Relaxed crystal structures

ScZr2H5 (P3m1), relaxed in r2SCAN:
{"group": "P3m1", "cell": {"a": 3.339, "c": 16.785}, "sites": [["Zr", "1a", 0, 0, 0], ["Sc", "1b", "1/3", "2/3", 0.169], ["Zr", "1c", "2/3", "1/3", 0.3354], ["Zr", "1a", 0, 0, 0.5096], ["Zr", "1c", "2/3", "1/3", 0.6628], ["Sc", "1b", "1/3", "2/3", 0.8306], ["H", "1b", "1/3", "2/3", 0.0531], ["H", "1a", 0, 0, 0.1254], ["H", "1c", "2/3", "1/3", 0.212], ["H", "1b", "1/3", "2/3", 0.2941], ["H", "1a", 0, 0, 0.3809], ["H", "1c", "2/3", "1/3", 0.4596], ["H", "1b", "1/3", "2/3", 0.7083], ["H", "1c", "2/3", "1/3", 0.788], ["H", "1a", 0, 0, 0.8749], ["H", "1b", "1/3", "2/3", 0.9473]]}

Cs2RhH5 (Cmcm), relaxed in r2SCAN:
{"group": "Cmcm", "cell": {"a": 9.145, "b": 8.684, "c": 9.259}, "sites": [["Cs", "8e", 0.2676, 0, 0], ["Rh", "4c", 0, 0.2319, 0.25], ["H", "4c", 0, 0.4227, 0.25], ["H", "8g", 0.1753, 0.2707, 0.25], ["H", "8g", 0.0874, 0.0742, 0.25]]}

Rb2RhH5 (Cmcm), relaxed in r2SCAN:
{"group": "Cmcm", "cell": {"a": 8.818, "b": 8.306, "c": 8.664}, "sites": [["Rb", "8e", 0.2694, 0, 0], ["Rh", "4c", 0, 0.2313, 0.25], ["H", "4c", 0, 0.4312, 0.25], ["H", "8g", 0.1824, 0.2698, 0.25], ["H", "8g", 0.0877, 0.065, 0.25]]}

K2CoH5 (Cmcm), no spin, relaxed in r2SCAN:
{"group": "Cmcm", "cell": {"a": 8.477, "b": 7.561, "c": 7.827}, "sites": [["K", "8e", 0.2773, 0, 0], ["Co", "4c", 0, 0.2264, 0.25], ["H", "4c", 0, 0.43, 0.25], ["H", "8g", 0.1805, 0.2488, 0.25], ["H", "8g", 0.06, 0.0407, 0.25]]}

Rb2RhH5 (P42nm), relaxed in r2SCAN:
{"group": "P4_2nm", "cell": {"a": 6.195, "c": 8.419}, "sites": [["Rb", "4b", 0, 0.5, 0.25], ["Rh", "2a", 0, 0, 0.9959], ["H", "2a", 0, 0, 0.1923], ["H", "4c", 0.1824, 0.1824, 0.0372], ["H", "4c", 0.0926, 0.0926, 0.8343]]}
